Relaxed structures: Pmc21 AlGaN2(110) [wurtzite (10-10)] on Pna21 ZnSiN2(100)

1 cell of AlGaN2(110) on 1 of ZnSiN2(100), with [001] along [001]; the film is strained by −0.5% and −1.4% in the plane and +0.6% along its normal. The learned potential PET-MAD placed the film on the substrate, for up to three pairs of terminations. DFT then relaxed up to 6 Å on each side of the interface, with the rest of the substrate held and the rest of the film rigid, and the same atoms of each slab alone.

The interface (14 Al, 14 Ga, 56 N, 14 Si and 14 Zn atoms), relaxed in r2SCAN+rVV10:
112
Lattice="5.0186 0 0 0 6.2443 0 0 0 50.4" pbc="T T F"
N 0.488 5.348 7.339
N 0.771 2.506 7.649
Zn 2.351 5.465 7.574
Si 2.385 2.41 7.898
N 3.296 3.793 8.116
Zn 5.017 0.754 8.167
Si 0.037 3.984 8.191
N 3.017 0.945 8.458
N 0.461 4.049 9.942
Zn 2.489 3.928 10.142
N 0.776 0.621 10.224
Si 2.495 0.767 10.159
N 3.289 5.623 10.796
Zn 0.011 2.342 10.921
Si 0.016 5.458 10.87
N 2.993 2.179 11.057
N 0.476 5.296 12.552
Si 2.506 2.341 12.735
Zn 2.51 5.467 12.679
N 0.771 2.505 12.824
N 3.28 3.739 13.406
Si 5.015 3.903 13.495
Zn 0 0.777 13.551
N 2.985 0.948 13.678
N 0.476 4.071 15.166
Si 2.506 0.781 15.35
Zn 2.51 3.899 15.293
N 0.771 0.617 15.438
N 3.28 5.627 16.021
Si 5.015 5.463 16.109
Zn 0 2.345 16.166
N 2.985 2.174 16.293
N 0.476 5.296 17.78
Zn 2.51 5.467 17.907
Si 2.506 2.341 17.964
N 0.771 2.505 18.053
N 3.28 3.739 18.635
Si 5.015 3.903 18.724
Zn 0 0.777 18.78
N 2.985 0.948 18.907
N 0.476 4.069 20.392
Zn 2.502 3.908 20.509
Si 2.508 0.787 20.579
N 0.772 0.609 20.676
N 3.28 5.623 21.24
Si 5.013 5.453 21.347
Zn 5.015 2.342 21.38
N 2.984 2.203 21.501
N 0.461 5.263 23.026
Zn 2.499 5.463 23.113
Si 2.495 2.297 23.176
N 0.76 2.494 23.251
N 3.255 3.721 23.944
Zn 4.988 0.762 24.012
N 2.982 0.905 24.042
Si 0.008 3.867 23.966
N 0.527 3.97 25.663
Al 2.459 0.801 25.813
Ga 2.501 3.894 25.77
N 0.615 0.754 25.892
Ga 4.981 2.33 26.697
N 3.108 5.482 26.654
Al 4.984 5.493 26.691
N 3.042 2.337 26.753
N 0.594 2.334 28.534
Al 2.471 2.354 28.537
N 0.524 5.483 28.491
Ga 2.469 5.469 28.5
N 3.104 0.814 29.403
Al 4.984 0.789 29.416
N 3.034 3.887 29.464
Ga 4.976 3.906 29.45
N 0.523 0.816 31.22
Ga 2.469 0.793 31.237
N 0.595 3.887 31.275
Al 2.473 3.914 31.259
N 3.105 2.378 32.141
Al 4.982 2.352 32.157
N 3.031 5.451 32.195
Ga 4.978 5.474 32.178
N 0.523 2.38 33.957
Ga 2.469 2.357 33.974
N 0.595 5.451 34.011
Al 2.473 5.478 33.996
N 3.031 0.77 34.932
Ga 4.978 0.793 34.915
N 3.105 3.942 34.878
Al 4.982 3.916 34.894
N 0.595 0.77 36.748
Al 2.473 0.797 36.733
N 0.523 3.944 36.694
Ga 2.469 3.921 36.711
N 3.105 5.506 37.615
Al 4.982 5.48 37.631
N 3.031 2.334 37.669
Ga 4.978 2.357 37.652
N 0.535 5.506 39.434
N 0.599 2.327 39.481
Al 2.482 2.354 39.475
Ga 2.487 5.487 39.462
Al 4.971 0.799 40.328
Ga 4.962 3.913 40.334
N 3.103 0.829 40.354
N 3.029 3.89 40.401
N 0.557 0.823 42.164
N 0.612 3.889 42.23
Ga 2.496 0.815 42.274
Al 2.488 3.906 42.272
Al 4.847 2.359 42.844
Ga 4.827 5.474 42.848
N 3.106 2.394 43.079
N 3.037 5.45 43.083

The strained slab of Pmc21 AlGaN2(110) [wurtzite (10-10)] alone (14 Al, 14 Ga and 28 N atoms), relaxed in r2SCAN+rVV10:
56
Lattice="5.0186 0 0 0 6.2443 0 0 0 30.72" pbc="T T F"
N 0.614 0.75 6.718
N 0.543 3.937 6.721
Ga 2.334 3.914 6.94
Al 2.354 0.785 6.958
Ga 0.001 2.329 7.524
Al 5.012 5.483 7.525
N 3.078 2.323 7.642
N 3.137 5.497 7.576
N 0.532 5.502 9.404
N 0.609 2.316 9.451
Al 2.475 2.349 9.475
Ga 2.463 5.474 9.465
N 3.121 0.817 10.323
Al 5.003 0.793 10.327
Ga 5.006 3.903 10.339
N 3.054 3.884 10.374
N 0.534 0.815 12.137
Ga 2.48 0.792 12.153
N 0.607 3.886 12.191
Al 2.484 3.913 12.175
N 3.116 2.377 13.058
Al 4.993 2.351 13.073
N 3.042 5.45 13.112
Ga 4.989 5.472 13.095
N 0.534 2.379 14.873
Ga 2.48 2.356 14.89
N 0.607 5.449 14.928
Al 2.484 5.476 14.912
N 3.042 0.769 15.849
Ga 4.989 0.792 15.832
N 3.116 3.941 15.795
Al 4.993 3.914 15.81
Al 2.484 0.796 17.649
N 0.534 3.942 17.61
Ga 2.48 3.919 17.627
N 0.607 0.769 17.665
N 3.116 5.505 18.532
Al 4.993 5.478 18.547
N 3.042 2.333 18.586
Ga 4.989 2.355 18.569
N 0.61 2.326 20.397
Al 2.494 2.353 20.392
N 0.546 5.505 20.351
Ga 2.499 5.485 20.379
Al 4.982 0.797 21.244
N 3.114 0.828 21.271
N 3.04 3.888 21.317
Ga 4.973 3.912 21.25
N 0.568 0.822 23.081
N 0.623 3.888 23.146
Ga 2.507 0.813 23.191
Al 2.499 3.905 23.189
Al 4.859 2.358 23.76
Ga 4.838 5.473 23.765
N 3.117 2.393 23.995
N 3.049 5.449 24
